Relaxed crystal structures

GeO2 (P41212), relaxed in r2SCAN+rVV10:
{"group": "P4_12_12", "cell": {"a": 4.895, "c": 7.003}, "sites": [["Ge", "4a", 0.167, 0.167, 0], ["O", "8b", 0.181, 0.7764, 0.4622]]}

Ge2SiO6 (P312), relaxed in r2SCAN+rVV10:
{"group": "P312", "cell": {"a": 4.652, "c": 4.128}, "sites": [["Ge", "1a", 0, 0, 0], ["Ge", "1d", "1/3", "2/3", 0.5], ["Si", "1f", "2/3", "1/3", 0.5], ["O", "6l", 0.3495, 0.0136, 0.2604]]}

TiGe2O6 (P-31m), no spin, relaxed in r2SCAN+rVV10:
{"group": "P-31m", "cell": {"a": 4.796, "c": 4.299}, "sites": [["Ti", "1a", 0, 0, 0], ["Ge", "2d", "1/3", "2/3", 0.5], ["O", "6k", 0.3408, 0, 0.2616]]}

HfGe2O6 (P-31m), relaxed in r2SCAN+rVV10:
{"group": "P-31m", "cell": {"a": 4.855, "c": 4.526}, "sites": [["Hf", "1a", 0, 0, 0], ["Ge", "2d", "1/3", "2/3", 0.5], ["O", "6k", 0.3517, 0, 0.2715]]}

ZrGe2O6 (R3), no spin, relaxed in r2SCAN+rVV10:
{"group": "R3", "cell": {"a": 4.934, "c": 14.4}, "sites": [["Zr", "3a", 0, 0, 0.359], ["Ge", "3a", 0, 0, 0.1651], ["Ge", "3a", 0, 0, 0.8531], ["O", "9b", 0.3195, 0.0465, 0.2498], ["O", "9b", 0.6741, 0.9805, 0.7682]]}

HfGe2O6 (R3), relaxed in r2SCAN+rVV10:
{"group": "R3", "cell": {"a": 4.926, "c": 14.286}, "sites": [["Hf", "3a", 0, 0, 0.359], ["Ge", "3a", 0, 0, 0.1647], ["Ge", "3a", 0, 0, 0.8536], ["O", "9b", 0.3189, 0.0459, 0.2506], ["O", "9b", 0.6747, 0.9825, 0.768]]}

TiGe2O6 (R3), no spin, relaxed in r2SCAN+rVV10:
{"group": "R3", "cell": {"a": 4.882, "c": 13.529}, "sites": [["Ti", "3a", 0, 0, 0.362], ["Ge", "3a", 0, 0, 0.1645], ["Ge", "3a", 0, 0, 0.858], ["O", "9b", 0.3143, 0.0429, 0.2563], ["O", "9b", 0.6766, 0.9992, 0.7673]]}

TiGe2O6 (P312), no spin, relaxed in r2SCAN+rVV10:
{"group": "P312", "cell": {"a": 4.823, "c": 4.202}, "sites": [["Ge", "1a", 0, 0, 0], ["Ge", "1d", "1/3", "2/3", 0.5], ["Ti", "1f", "2/3", "1/3", 0.5], ["O", "6l", 0.3282, -0.0069, 0.2531]]}

TiGe2O6 (R3), relaxed in r2SCAN+rVV10:
{"group": "R3", "cell": {"a": 4.882, "c": 13.531}, "sites": [["Ti", "3a", 0, 0, 0.362], ["Ge", "3a", 0, 0, 0.1645], ["Ge", "3a", 0, 0, 0.858], ["O", "9b", 0.3144, 0.043, 0.2563], ["O", "9b", 0.6765, 0.9992, 0.7673]]}

TiGe2O6 (P-31m), relaxed in r2SCAN:
{"group": "P-31m", "cell": {"a": 4.803, "c": 4.313}, "sites": [["Ti", "1a", 0, 0, 0], ["Ge", "2d", "1/3", "2/3", 0.5], ["O", "6k", 0.3408, 0, 0.2622]]}

ZrGe2O6 (R3), relaxed in r2SCAN:
{"group": "R3", "cell": {"a": 4.948, "c": 14.446}, "sites": [["Zr", "3a", 0, 0, 0.359], ["Ge", "3a", 0, 0, 0.1652], ["Ge", "3a", 0, 0, 0.8531], ["O", "9b", 0.3194, 0.049, 0.2496], ["O", "9b", 0.6736, 0.9813, 0.7685]]}
